Relaxed point defects in GaIn7Se8 (R3m)

Each is one defect in a periodic cell, named by the atoms that it adds and removes. Nearby atoms may have rearranged, and its site needn't be the most stable one. Unless it was free, the lattice is the bulk crystal's, which may come from another functional.

One interstitial Ga atom (Ga4In21Se24, charge -4, atomic moments summing to 0.5 μB), relaxed in r2SCAN+rVV10:
49
Lattice="0 4.6023 -8.3737 0 -9.2047 -8.3737 -11.9572 6.9035 0" pbc="T T T"
Ga -8.457 0.654 -15.748
In -2.045 -1.044 -14.008
In -5.937 -1.128 -13.901
In -11.891 2.198 -13.913
In -8.445 2.341 -13.631
Se -0.025 -2.27 -12.81
Se -6.073 1.227 -12.704
Se -3.883 -2.268 -12.592
Se -10.327 1.206 -12.034
Se -0.26 -0.187 -10.078
Se -1.782 -3.659 -9.784
Se -5.52 -3.462 -9.841
Se -7.919 -0.084 -9.691
Se -3.966 -0.109 -9.593
Se -6.03 3.526 -9.589
Se -8.002 6.785 -9.615
Se -9.79 3.459 -9.472
Se -1.938 3.498 -9.459
Se -11.924 -0.342 -9.344
Ga -3.666 -2.479 -8.597
In -1.897 1.046 -8.456
In -11.934 4.637 -8.456
In -2.043 -5.878 -8.389
In -9.859 1.006 -8.354
In -5.976 1.131 -8.395
Ga -7.902 4.665 -8.427
In -6.222 -5.515 -8.289
In -4.029 4.65 -8.299
In -10.309 7.449 -8.211
Ga -11.924 11.257 -8.173
In -6.801 -1.917 -7.915
In -4.355 -2.175 -6.023
In -8.037 4.748 -5.801
In -0.13 -2.18 -5.683
In -1.896 1.121 -5.669
In -9.927 1.178 -5.601
In -6.021 1.198 -5.628
In -4.066 4.662 -5.53
In -9.878 8.383 -5.474
Se -2.215 -3.296 -4.512
Se -3.986 -0.009 -4.493
Se -10.025 3.565 -4.482
Se -2.082 3.405 -4.362
Se -6.128 3.534 -4.361
Se -11.951 6.917 -4.261
Se -7.967 6.887 -4.286
Se -7.969 0.162 -4.174
Se -4.111 2.29 -1.227
Se -10.109 5.472 -0.86

One interstitial Se atom (Ga3In21Se25, charge +2), relaxed in r2SCAN+rVV10:
49
Lattice="0 4.6023 -8.3737 0 -9.2047 -8.3737 -11.9572 6.9035 0" pbc="T T T"
In -5.965 -1.158 -16.699
Ga -11.879 2.295 -16.703
In -11.894 2.257 -14.093
In -2.021 -1.206 -13.88
In -5.964 -1.134 -13.926
In -7.953 2.328 -13.894
Se -0.014 -2.394 -12.669
Se -9.974 1.171 -12.67
Se -5.954 1.165 -12.666
Se -4.006 -2.334 -12.617
Se -11.628 7.083 -10.214
Se -4.183 -0.207 -9.658
Se -7.994 -0.017 -9.666
Se -2.258 -3.527 -9.637
Se -5.962 -3.443 -9.596
Se -6.09 3.49 -9.615
Se -7.969 6.84 -9.577
Se -0.037 -7.025 -9.501
Se -9.844 3.466 -9.464
Se -1.917 3.541 -9.414
In -0.115 -2.175 -9.252
In -1.939 0.972 -9.275
Ga -4.094 -2.36 -8.41
Ga -7.905 4.676 -8.43
In -2.03 -5.821 -8.267
In -7.941 -2.269 -8.288
In -9.965 1.057 -8.308
In -6.067 1.179 -8.327
In -4.101 4.622 -8.302
In -9.982 8.008 -8.285
Se -1.289 -0.712 -7.055
In -4.075 -2.299 -5.792
In -7.86 4.695 -5.824
In -9.971 1.075 -5.564
In -6.035 1.183 -5.555
In -4.067 4.592 -5.551
In -9.963 8.034 -5.496
In -0.103 -2.111 -5.058
In -1.912 0.947 -4.944
Se -9.891 3.526 -4.592
Se -1.968 3.455 -4.418
Se -2.168 -3.448 -4.284
Se -4.128 -0.126 -4.255
Se -6.069 3.474 -4.292
Se -7.941 6.858 -4.322
Se -7.989 0.024 -4.223
Se -11.725 7.011 -3.771
Se -3.987 2.28 -1.266
Se -10.014 5.778 -1.093

One interstitial Se atom (Ga3In21Se25, charge +4), loosely relaxed in r2SCAN+rVV10:
49
Lattice="0 4.6023 -8.3737 0 -9.2047 -8.3737 -11.9572 6.9035 0" pbc="T T T"
In -0.166 -4.596 -14.03
In -5.83 -1.069 -13.925
In -2.003 -1.191 -13.822
In -7.83 2.316 -13.791
Se -10.011 1.072 -12.838
Se -0.005 -2.397 -12.616
Se -5.845 1.171 -12.591
Se -3.998 -2.321 -12.543
Se -7.977 4.562 -12.486
Se -10.033 -1.231 -11.24
Se -0.155 -0.087 -9.812
Se -7.801 6.702 -9.671
Se -5.9 -3.388 -9.574
Se -4.002 -0.11 -9.571
Se -8.015 -0.032 -9.566
Se -9.872 3.452 -9.553
Se -1.895 3.522 -9.601
Se -2.108 -3.409 -9.512
Se -6.042 3.455 -9.498
Se -11.902 -0.116 -9.414
In -9.961 7.908 -8.966
In -5.911 -5.747 -8.375
Ga -4.007 -2.278 -8.384
In -2.007 1.163 -8.392
In -11.952 4.603 -8.385
Ga -7.966 4.556 -8.432
In -2.13 -5.733 -8.293
In -3.966 4.644 -8.326
Ga -0.135 4.577 -8.291
In -7.831 -2.285 -8.187
In -5.908 1.148 -8.245
In -9.907 1.191 -8.168
In -9.941 8.254 -6.2
In -7.997 4.504 -5.764
In -3.978 -2.269 -5.739
In -2.151 1.25 -5.58
In -11.917 4.484 -5.589
In -4.005 4.637 -5.542
In -9.946 1.095 -5.408
In -6 1.11 -5.412
Se -11.797 7.023 -4.655
Se -8.127 7.003 -4.664
Se -2.017 -3.401 -4.349
Se -9.912 3.479 -4.257
Se -6.045 3.509 -4.324
Se -3.962 -0.072 -4.249
Se -2.022 3.47 -4.224
Se -3.978 2.279 -1.336
Se -10.043 5.961 -1.095

One interstitial Se atom (Ga3In21Se25, charge -2), loosely relaxed in r2SCAN+rVV10:
49
Lattice="0 4.6023 -8.3737 0 -9.2047 -8.3737 -11.9572 6.9035 0" pbc="T T T"
In -2.021 -1.058 -14.17
In -5.939 -1.048 -14.187
In -11.94 2.425 -14.23
In -7.948 2.354 -14.136
Se -9.998 1.252 -12.862
Se -1.926 -5.629 -12.843
Se -0.004 -2.252 -12.804
Se -3.987 -2.196 -12.83
Se -6.122 1.133 -12.695
Se -3.988 0.629 -10.13
Se -5.948 -3.542 -9.815
Se -2.03 -3.535 -9.812
Se -11.784 -0.126 -9.76
Se -8.161 6.77 -9.769
Se -7.897 0.022 -9.685
Se -0.079 0.022 -9.689
Se -9.9 3.501 -9.624
Se -6.162 3.621 -9.591
Se -1.811 3.619 -9.583
In -1.859 -5.815 -8.546
In -7.837 -2.332 -8.514
In -0.135 -2.331 -8.517
Ga -11.872 -2.221 -8.49
In -5.845 1.172 -8.457
In -2.132 1.164 -8.453
In -3.987 4.621 -8.455
Ga -8.055 4.68 -8.489
In -9.899 1.149 -8.422
In -10.038 8.055 -8.428
Ga -3.993 -3.666 -8
Se -3.999 -1.328 -7.37
In -7.989 4.727 -5.856
In -0.022 -2.247 -5.764
In -9.955 1.196 -5.66
In -5.912 1.22 -5.681
In -2.054 1.218 -5.678
In -3.984 4.679 -5.689
In -9.967 8.1 -5.666
In -3.989 -2.134 -4.972
Se -9.93 3.553 -4.487
Se -6.042 3.578 -4.471
Se -7.933 0.031 -4.435
Se -0.031 0.034 -4.436
Se -7.958 6.958 -4.44
Se -1.85 -3.466 -4.325
Se -3.985 0.323 -4.065
Se -3.986 2.32 -1.328
Se -10.029 5.806 -1.256
In -6.127 3.379 -0.186

One interstitial Se atom (Ga3In21Se25, charge -4), loosely relaxed in r2SCAN+rVV10:
49
Lattice="0 4.6023 -8.3737 0 -9.2047 -8.3737 -11.9572 6.9035 0" pbc="T T T"
In -11.282 2.673 -14.457
In -5.908 -1.011 -14.061
In -1.867 -1.041 -14.056
In -7.98 2.332 -13.894
Se -1.596 -5.482 -13.058
In -9.967 -0.852 -13.013
Se -3.897 -2.223 -12.853
Se -5.756 1.276 -12.769
Se -7.773 -2.255 -12.687
Se -11.94 4.781 -12.65
Se -9.73 1.526 -12.12
Se -2.185 3.34 -10.018
Se -0.061 -6.732 -9.764
Se -2.368 -3.466 -9.778
Se -6.033 3.46 -9.762
Se -11.913 6.799 -9.79
Se -4.016 -0.143 -9.617
Se -7.967 6.797 -9.622
Se -6.056 -3.34 -9.5
Se -7.949 -0.032 -9.499
Se -9.842 3.554 -9.45
In -0.267 -2.41 -8.569
In -1.886 1.164 -8.596
Ga -4.098 -2.306 -8.454
In -3.942 4.546 -8.532
Ga -7.81 4.607 -8.509
In -2.043 -5.739 -8.447
In -10.024 1.087 -8.354
In -5.954 1.188 -8.409
In -8.393 -2.415 -8.249
In -10.007 6.694 -7.748
Se -10.448 9.144 -7.056
In -1.746 1.401 -5.853
In -7.902 4.778 -5.875
In -3.848 -2.178 -5.829
In -3.771 4.671 -5.758
In -11.73 4.824 -5.836
In -5.897 1.325 -5.666
In -9.958 1.24 -5.601
Se -3.84 0.16 -4.576
Se -1.87 -3.307 -4.517
Se -9.817 3.631 -4.453
Se -7.868 0.16 -4.386
Se -5.846 3.643 -4.449
Se -0.161 0.026 -4.254
Se -10.121 6.196 -1.665
Se -4.022 2.29 -1.37
Ga -0.176 -0.048 -0.299
In -6.008 3.463 -0.07

One interstitial Se atom (Ga3In21Se25, charge +1, atomic moments summing to 0.6 μB), loosely relaxed in r2SCAN+rVV10:
49
Lattice="0 4.6023 -8.3737 0 -9.2047 -8.3737 -11.9572 6.9035 0" pbc="T T T"
Ga -11.902 2.272 -16.679
In -11.952 2.271 -14.064
In -5.988 -1.104 -13.953
In -2.033 -1.158 -13.937
In -7.974 2.348 -13.895
Se -0.017 -2.336 -12.735
Se -9.991 1.172 -12.692
Se -5.959 1.193 -12.695
Se -1.971 -5.636 -12.619
Se -4.019 -2.273 -12.641
Se -2.19 1.153 -12.632
Se -11.65 6.991 -10.21
Se -2.287 -3.536 -9.74
Se -7.966 -0.047 -9.673
Se -5.965 -3.455 -9.591
Se -4.155 -0.203 -9.616
Se -9.77 3.421 -9.601
Se -6.048 3.469 -9.593
Se -7.976 6.817 -9.578
Se -0.038 -7.036 -9.473
Se -1.91 3.472 -9.392
In -1.888 0.896 -9.136
In -0.072 -2.285 -9.036
Ga -7.917 4.627 -8.463
Ga -4.06 -2.397 -8.43
In -9.935 1.083 -8.359
In -2.054 -5.772 -8.327
In -7.95 -2.292 -8.287
In -6.059 1.157 -8.301
In -4.062 4.585 -8.257
In -10.025 7.971 -8.314
In -5.968 8.02 -8.348
Se -1.165 -0.804 -7.047
In -7.881 4.694 -5.851
In -4.041 -2.263 -5.8
In -9.97 1.119 -5.611
In -6.008 1.17 -5.525
In -4.027 4.614 -5.496
In -10.024 8.024 -5.513
In -1.953 1.116 -5.17
In -0.115 -2.084 -4.907
Se -9.884 3.538 -4.562
Se -7.96 6.868 -4.362
Se -4.09 -0.106 -4.253
Se -6.076 3.494 -4.309
Se -8.01 0.048 -4.236
Se -11.818 7.109 -3.772
Se -3.993 2.224 -1.263
Se -10.034 5.774 -1.087

One interstitial Se atom (Ga3In21Se25, charge -1, atomic moments summing to 0.6 μB), loosely relaxed in r2SCAN+rVV10:
49
Lattice="0 4.6023 -8.3737 0 -9.2047 -8.3737 -11.9572 6.9035 0" pbc="T T T"
In -11.941 2.367 -14.233
In -5.993 -1.099 -14.087
In -1.978 -1.098 -14.08
In -7.954 2.337 -14.097
Se -3.987 -2.222 -12.799
Se -10.003 1.232 -12.835
Se -11.939 4.608 -12.812
Se -6.155 1.101 -12.635
Se -3.985 0.516 -10.092
Se -6.032 -3.524 -9.902
Se -1.942 -3.518 -9.901
Se -11.87 -0.078 -9.684
Se -7.934 0.038 -9.704
Se -0.039 0.04 -9.711
Se -8.065 6.823 -9.69
Se -9.894 3.533 -9.641
Se -6.139 3.626 -9.62
Se -1.832 3.624 -9.619
In -1.946 -5.76 -8.48
Ga -3.988 -3.359 -8.503
In -7.879 -2.281 -8.485
In -0.089 -2.278 -8.492
Ga -11.9 -2.225 -8.491
In -5.869 1.194 -8.495
In -2.104 1.191 -8.492
In -3.985 4.646 -8.465
Ga -8.032 4.678 -8.493
In -9.917 1.181 -8.425
In -10.016 8.089 -8.433
Se -4.001 -1.389 -7.257
In -7.989 4.667 -5.861
In -0.019 -2.262 -5.73
In -9.938 1.196 -5.66
In -5.906 1.18 -5.711
In -2.066 1.177 -5.708
In -3.982 4.667 -5.697
In -9.991 8.099 -5.668
In -3.989 -2.219 -4.844
Se -9.929 3.536 -4.462
Se -6.03 3.539 -4.494
Se -1.939 3.536 -4.49
Se -7.924 0.031 -4.433
Se -0.045 0.031 -4.435
Se -7.991 6.909 -4.445
Se -1.817 -3.496 -4.266
Se -3.987 0.284 -4.077
Se -3.984 2.346 -1.359
Se -10.034 5.842 -1.268
In -6.03 3.436 -0.114

One interstitial Se atom (Ga3In21Se25, charge -3, atomic moments summing to 0.6 μB), loosely relaxed in r2SCAN+rVV10:
49
Lattice="0 4.6023 -8.3737 0 -9.2047 -8.3737 -11.9572 6.9035 0" pbc="T T T"
In -11.787 2.339 -14.317
In -6 -1.065 -14.083
In -1.969 -0.961 -14.06
In -8.062 2.461 -13.999
Se -5.96 1.286 -12.894
Se -11.95 4.675 -12.908
Se -3.966 -2.146 -12.785
Se -7.809 -2.29 -12.623
Se -10.011 1.627 -12.397
Se -2.43 -3.469 -9.903
Se -5.765 3.436 -9.803
Se -11.896 6.619 -9.777
Se -7.863 0.089 -9.694
Se -7.899 6.749 -9.705
Se -0.022 -6.783 -9.629
Se -3.901 -0.065 -9.572
Se -9.595 3.594 -9.618
Se -6.002 -3.328 -9.514
Se -1.791 3.505 -9.537
Ga -11.796 -2.157 -8.596
Ga -7.579 4.583 -8.577
In -0.168 -2.71 -8.539
Ga -4.014 -2.278 -8.494
In -9.88 1.27 -8.456
In -2.073 -5.627 -8.449
In -8.154 -2.241 -8.397
In -1.695 1.056 -8.447
In -5.889 1.205 -8.41
In -3.884 4.63 -8.403
In -9.962 6.558 -7.838
Se -10.096 9.055 -7.142
In -8.105 4.848 -5.973
In -3.922 -2.228 -5.852
In -11.934 4.91 -5.775
In -1.868 1.211 -5.701
In -9.947 1.31 -5.693
In -5.96 1.344 -5.649
In -3.991 4.73 -5.64
In -9.957 8.306 -4.723
Se -1.878 3.589 -4.561
Se -3.956 0.07 -4.511
Se -9.946 3.627 -4.491
Se -2.005 -3.296 -4.391
Se -7.935 0.192 -4.374
Se -6.036 3.653 -4.429
Se -0.148 0.124 -4.058
Se -10.032 6.184 -1.578
Se -3.987 2.282 -1.366
In -6.023 3.436 -0.097

In in place of one Ga atom (Ga2In22Se24, charge -2), relaxed in r2SCAN+rVV10:
48
Lattice="0 4.6023 -8.3737 0 -9.2047 -8.3737 -11.9572 6.9035 0" pbc="T T T"
In -0.041 -4.268 -14.039
In -5.949 -1.13 -13.956
In -1.889 -1.173 -13.858
In -8.034 2.298 -13.947
Se -3.97 -2.298 -12.662
Se -10.03 1.22 -12.663
Se -5.946 1.201 -12.722
Se -1.953 -5.706 -12.628
Se -11.951 4.819 -12.298
Se -2.322 3.279 -9.883
Se -11.955 -0.277 -9.573
Se -8.007 -0.057 -9.617
Se -11.952 6.884 -9.626
Se -5.823 -3.47 -9.518
Se -2.061 -3.516 -9.461
Se -4.011 -0.227 -9.536
Se -9.894 3.389 -9.466
Se -6.128 3.438 -9.517
Se -7.94 6.675 -9.539
In -7.954 -2.384 -8.356
In -2.013 1.152 -8.382
Ga -7.998 4.519 -8.352
In -9.933 8.063 -8.39
In -11.947 10.873 -8.415
In -1.892 -5.942 -8.266
Ga -3.958 -2.386 -8.349
In -10.058 0.963 -8.278
In -6.004 1.057 -8.349
In -3.995 4.52 -8.344
In -11.955 4.589 -8.329
In -5.951 7.958 -8.346
In -3.985 -2.258 -5.719
In -7.979 4.647 -5.721
In -0.003 -2.26 -5.572
In -6.006 1.169 -5.585
In -1.97 1.264 -5.611
In -3.927 4.593 -5.561
In -9.986 8.172 -5.619
In -10.066 1.13 -5.495
Se -3.986 0.025 -4.368
Se -7.972 6.933 -4.371
Se -2.036 -3.395 -4.343
Se -7.986 0.005 -4.295
Se -9.925 3.503 -4.348
Se -6.022 3.499 -4.348
Se -11.954 6.958 -4.328
Se -9.618 5.578 -1.529
Se -3.942 2.243 -1.233

In in place of one Ga atom (Ga2In22Se24, charge -4), relaxed in r2SCAN+rVV10:
48
Lattice="0 4.6023 -8.3737 0 -9.2047 -8.3737 -11.9572 6.9035 0" pbc="T T T"
In -2.064 -1.065 -13.994
In -8.091 2.349 -13.973
In -0.213 -4.393 -13.946
In -6.104 -1.109 -13.929
Se -6.005 1.248 -12.77
Se -10.061 1.231 -12.703
Se -4.062 -2.176 -12.647
Se -0.09 -2.109 -12.594
Se -2.002 -5.514 -12.266
Se -11.538 6.751 -10.053
Se -7.581 6.577 -9.768
Se -4.092 -0.225 -9.639
Se -7.916 -0.059 -9.588
Se -1.987 3.123 -9.622
Se -5.83 -3.532 -9.487
Se -2.057 -3.397 -9.453
Se -11.883 -0.196 -9.507
Se -9.739 3.397 -9.529
Se -5.921 3.341 -9.367
In -11.837 4.701 -8.463
In -9.644 7.755 -8.532
In -1.836 -5.846 -8.369
In -7.969 -2.393 -8.369
Ga -3.992 -2.294 -8.372
Ga -7.844 4.526 -8.421
In -1.737 0.605 -8.288
In -9.972 1.031 -8.342
In -5.836 7.893 -8.303
In -5.898 0.979 -8.199
In -3.735 4.381 -8.192
In -11.951 10.134 -7.859
In -10.423 8.283 -5.884
In -8.025 4.793 -5.806
In -4.033 -2.127 -5.73
In -0.066 -2.047 -5.703
In -10.065 1.256 -5.584
In -2.45 1.543 -5.622
In -6.003 1.157 -5.438
In -3.874 4.641 -5.436
Se -2.037 -3.313 -4.454
Se -9.979 3.635 -4.458
Se -8.205 7.04 -4.458
Se -0.255 0.184 -4.384
Se -6.091 3.593 -4.399
Se -8.108 0.042 -4.282
Se -4.142 -0.07 -4.09
Se -9.872 5.607 -1.276
Se -3.847 2.132 -1.161

In in place of one Ga atom (Ga2In22Se24, charge -3, atomic moments summing to 0.5 μB), relaxed in r2SCAN+rVV10:
48
Lattice="0 4.6023 -8.3737 0 -9.2047 -8.3737 -11.9572 6.9035 0" pbc="T T T"
In -6.091 -1.13 -13.991
In -8.097 2.314 -13.975
In -0.072 -4.242 -13.887
In -1.969 -1.096 -13.878
Se -5.997 1.208 -12.776
Se -4.048 -2.223 -12.669
Se -2.013 -5.67 -12.561
Se -10.045 1.317 -12.562
Se -11.955 4.892 -12.383
Se -7.633 6.55 -9.872
Se -0.001 -0.057 -9.672
Se -7.954 -0.119 -9.622
Se -2.01 3.283 -9.599
Se -5.827 -3.497 -9.524
Se -2.056 -3.542 -9.47
Se -11.902 -0.297 -9.499
Se -3.97 -0.235 -9.519
Se -5.989 3.308 -9.522
Se -9.841 3.42 -9.507
Ga -7.872 4.524 -8.477
In -9.661 7.705 -8.474
In -8.002 -2.471 -8.381
Ga -3.95 -2.408 -8.359
In -11.93 4.578 -8.356
In -5.915 7.9 -8.384
In -1.843 -5.958 -8.267
In -9.993 0.994 -8.349
In -5.971 0.969 -8.286
In -3.926 4.479 -8.305
In -1.944 1.011 -8.242
In -11.778 10.622 -8.03
In -8.047 4.831 -5.852
In -10.436 8.46 -5.868
In -4.025 -2.222 -5.722
In -0.025 -2.174 -5.594
In -10.037 1.209 -5.575
In -6.008 1.225 -5.528
In -2.082 1.24 -5.478
In -3.95 4.658 -5.539
Se -8.201 7.08 -4.505
Se -9.91 3.57 -4.434
Se -6.105 3.617 -4.418
Se -2.059 -3.327 -4.344
Se -8.022 0.029 -4.327
Se -0.058 0.069 -4.25
Se -4.086 -0.011 -4.233
Se -9.792 5.492 -1.424
Se -3.865 2.189 -1.22

In in place of one Se atom (Ga3In22Se23, charge -1), relaxed in r2SCAN+rVV10:
48
Lattice="0 4.6023 -8.3737 0 -9.2047 -8.3737 -11.9572 6.9035 0" pbc="T T T"
In -5.995 -1.159 -16.697
In -0.036 -4.595 -14.347
In -7.919 2.343 -14.198
In -5.983 -1.151 -13.909
In -2.003 -1.158 -13.866
Se -9.983 1.153 -13.011
Se -1.899 -5.704 -12.725
Se -5.975 1.205 -12.75
Se -11.951 4.485 -12.742
Se -4.005 -2.281 -12.575
Se -7.981 4.518 -12.634
Se -0.134 -0.174 -9.719
Se -7.893 0.209 -9.721
Se -0.093 -6.823 -9.575
Se -2.137 3.487 -9.559
Se -7.876 6.644 -9.565
Se -5.696 -3.421 -9.548
Se -2.048 -3.397 -9.495
Se -3.989 -0.092 -9.452
Se -9.884 3.51 -9.464
Se -6.063 3.497 -9.489
In -7.87 -2.212 -8.648
In -9.995 7.934 -8.62
In -2.062 -5.717 -8.258
Ga -3.908 -2.291 -8.326
In -9.942 1.107 -8.332
In -1.926 1.147 -8.32
Ga -7.951 4.545 -8.325
In -0.001 -2.306 -8.241
In -5.978 1.17 -8.244
In -4.064 4.655 -8.234
In -9.975 7.949 -5.788
In -3.962 -2.311 -5.693
In -7.955 4.6 -5.679
In -0.014 -2.285 -5.472
In -9.946 1.105 -5.538
In -5.999 1.139 -5.477
In -1.942 1.15 -5.52
In -3.992 4.611 -5.47
Se -3.957 -0.041 -4.305
Se -9.921 3.457 -4.285
Se -8.011 6.872 -4.313
Se -2.034 -3.436 -4.248
Se -6.026 3.468 -4.243
Se -11.884 6.916 -4.192
In -10.064 5.823 -1.355
Se -3.988 2.299 -1.223
Ga -0.139 0.062 -0.295

In in place of one Se atom (Ga3In22Se23, charge -3), loosely relaxed in r2SCAN+rVV10:
48
Lattice="0 4.6023 -8.3737 0 -9.2047 -8.3737 -11.9572 6.9035 0" pbc="T T T"
In -0.034 -4.6 -14.249
In -7.908 2.359 -14.07
In -1.964 -1.182 -13.916
In -5.92 -1.137 -13.95
Se -9.98 1.178 -12.822
Se -5.911 1.166 -12.676
Se -11.938 4.543 -12.677
Se -3.955 -2.299 -12.605
Se -7.993 4.6 -12.556
Se -7.936 0.05 -9.677
Se -0.05 -0.037 -9.626
Se -0.011 -6.962 -9.534
Se -5.832 -3.372 -9.498
Se -2.045 -3.4 -9.481
Se -4.015 -0.124 -9.496
Se -6.065 3.489 -9.471
Se -1.979 3.518 -9.545
Se -7.95 6.764 -9.455
Se -9.87 3.518 -9.443
In -8.267 -2.446 -8.5
In -9.987 8.43 -8.523
Ga -3.965 -2.32 -8.355
In -9.931 1.078 -8.357
In -1.994 1.181 -8.362
In -1.977 -5.783 -8.315
In -5.945 -5.735 -8.347
In -6.035 1.1 -8.287
Ga -7.946 4.615 -8.333
In -3.977 4.616 -8.292
In -11.945 4.675 -8.272
In -3.994 -2.32 -5.721
In -7.961 4.628 -5.703
In -9.99 8.016 -5.713
In -9.942 1.062 -5.586
In -2.027 1.177 -5.589
In -0.007 -2.257 -5.514
In -6.036 1.117 -5.518
In -3.967 4.604 -5.521
Se -9.925 3.42 -4.358
Se -2.025 -3.44 -4.316
Se -4.007 -0.054 -4.329
Se -6.021 3.468 -4.305
Se -1.97 3.463 -4.288
Se -7.924 6.888 -4.323
Se -0.061 0.035 -4.231
In -10.006 5.816 -2.166
Se -3.965 2.284 -1.257
Ga -11.65 6.708 -0.196

In in place of one Se atom (Ga3In22Se23, charge +2, atomic moments summing to 0.6 μB), relaxed in r2SCAN+rVV10:
48
Lattice="0 4.6023 -8.3737 0 -9.2047 -8.3737 -11.9572 6.9035 0" pbc="T T T"
In -5.996 -1.131 -16.72
Ga 0.001 -4.534 -16.536
In -2.019 -1.179 -13.959
In 0.001 -4.549 -13.925
In -6.072 -1.122 -13.933
In -7.958 2.311 -13.91
Se -4.036 -2.269 -12.658
Se -9.993 1.121 -12.698
Se -5.903 1.208 -12.713
Se -11.956 4.642 -12.656
Se -0.001 0.038 -9.879
Se -7.928 0.019 -9.694
Se -5.906 -3.395 -9.609
Se -2.114 -3.423 -9.616
Se -3.996 -0.103 -9.617
Se -9.843 3.481 -9.615
Se -6.048 3.51 -9.609
Se -7.96 6.799 -9.622
Se -11.956 -0.183 -9.549
Se -1.869 3.564 -9.408
In 0 -2.24 -8.613
Ga -4.011 -2.299 -8.45
In -1.952 1.058 -8.451
Ga -7.945 4.604 -8.453
In -10.004 7.961 -8.459
In -2.043 -5.777 -8.377
In -9.911 1.126 -8.378
In -7.872 -2.206 -8.318
In -5.962 1.171 -8.346
In -4.086 4.701 -8.312
In -3.995 -2.262 -5.806
In -11.955 4.488 -5.813
In -7.961 4.639 -5.809
In -1.683 1.165 -5.661
In -10.269 8.068 -5.669
In -9.935 1.119 -5.585
In -5.883 1.178 -5.558
In -3.994 4.613 -5.53
Se -2.004 -3.381 -4.434
Se -3.76 -0.005 -4.429
Se -9.95 3.519 -4.436
Se -8.194 6.898 -4.434
Se -7.919 0.027 -4.283
Se -1.961 3.425 -4.318
Se -6.052 3.509 -4.342
In -0.009 -0.565 -3.188
Se -4.028 2.321 -1.317
Se -10.09 5.865 -1.04

In in place of one Se atom (Ga3In22Se23, charge -2, atomic moments summing to 0.6 μB), loosely relaxed in r2SCAN+rVV10:
48
Lattice="0 4.6023 -8.3737 0 -9.2047 -8.3737 -11.9572 6.9035 0" pbc="T T T"
In -5.962 -1.151 -16.713
In -0.02 -4.612 -14.312
In -7.935 2.331 -14.135
In -5.959 -1.155 -13.93
In -1.989 -1.174 -13.887
Se -9.987 1.152 -12.911
Se -5.951 1.185 -12.726
Se -11.944 4.497 -12.724
Se -3.984 -2.292 -12.585
Se -7.983 4.546 -12.614
Se -0.096 -0.112 -9.683
Se -7.907 0.141 -9.685
Se -2.072 3.499 -9.558
Se -0.048 -6.877 -9.549
Se -5.747 -3.397 -9.521
Se -2.036 -3.394 -9.484
Se -4.003 -0.105 -9.479
Se -9.876 3.516 -9.463
Se -6.065 3.498 -9.477
Se -7.903 6.698 -9.52
In -8.044 -2.329 -8.585
In -9.989 8.2 -8.615
In -2.019 -5.744 -8.282
Ga -3.923 -2.297 -8.34
In -9.933 1.104 -8.336
In -5.994 1.144 -8.259
In -1.96 1.158 -8.344
In -11.939 4.642 -8.255
Ga -7.955 4.582 -8.33
In -4.023 4.646 -8.264
In -9.985 7.977 -5.777
In -3.977 -2.312 -5.706
In -7.964 4.614 -5.687
In -9.946 1.102 -5.552
In -1.975 1.151 -5.554
In -0.003 -2.274 -5.489
In -6.002 1.127 -5.491
In -3.981 4.608 -5.496
Se -2.029 -3.438 -4.284
Se -3.974 -0.05 -4.305
Se -9.921 3.45 -4.294
Se -6.024 3.469 -4.272
Se -1.926 3.482 -4.336
Se -7.986 6.88 -4.314
Se -11.933 6.922 -4.203
In -10.026 5.869 -1.858
Se -3.967 2.297 -1.247
Ga -11.896 6.835 -0.271

Ga in place of one In atom (Ga4In20Se24, charge -2), relaxed in r2SCAN+rVV10:
48
Lattice="0 4.6023 -8.3737 0 -9.2047 -8.3737 -11.9572 6.9035 0" pbc="T T T"
In -11.947 2.438 -14.138
In -8.066 2.542 -14.098
In -6.014 -1.071 -13.926
In -1.948 -1.148 -13.882
Se -9.984 1.254 -12.806
Se -6.019 1.32 -12.818
Se -1.96 -5.648 -12.737
Se -0.001 -2.326 -12.587
Se -4.029 -2.232 -12.632
Se -7.699 -0.123 -10.094
Se -0.02 -7.018 -9.574
Se -5.822 -3.48 -9.561
Se -6.063 3.511 -9.553
Se -11.926 6.799 -9.606
Se -2.008 -3.433 -9.476
Se -3.931 -0.13 -9.546
Se -1.909 3.447 -9.534
Se -7.974 6.748 -9.522
Se -9.833 3.278 -9.445
In -7.941 -2.18 -8.495
In -6.066 1.069 -8.464
Ga -3.954 -2.34 -8.409
Ga -8.019 4.518 -8.381
In -1.949 -5.813 -8.284
In -1.936 1.081 -8.316
In -3.978 4.595 -8.341
In -9.976 8.023 -8.343
In -5.947 7.995 -8.322
In -11.825 4.484 -8.242
In -9.729 0.714 -8.142
In -3.995 -2.251 -5.781
In -6.157 1.167 -5.674
In -8.072 4.592 -5.732
In -2.032 1.208 -5.55
Ga -10.308 1.457 -5.556
In -4.01 4.68 -5.572
In -10.011 8.094 -5.578
In -11.883 4.629 -5.47
Se -4.094 0.022 -4.409
Se -8.25 0.212 -4.419
Se -6.039 3.482 -4.408
Se -8.004 6.881 -4.375
Se -2.054 -3.379 -4.344
Se -0.042 0.077 -4.244
Se -9.903 3.58 -4.106
Se -3.958 2.283 -1.269
Se -10.071 5.795 -1.163
Ga -0.017 0.028 -0.034
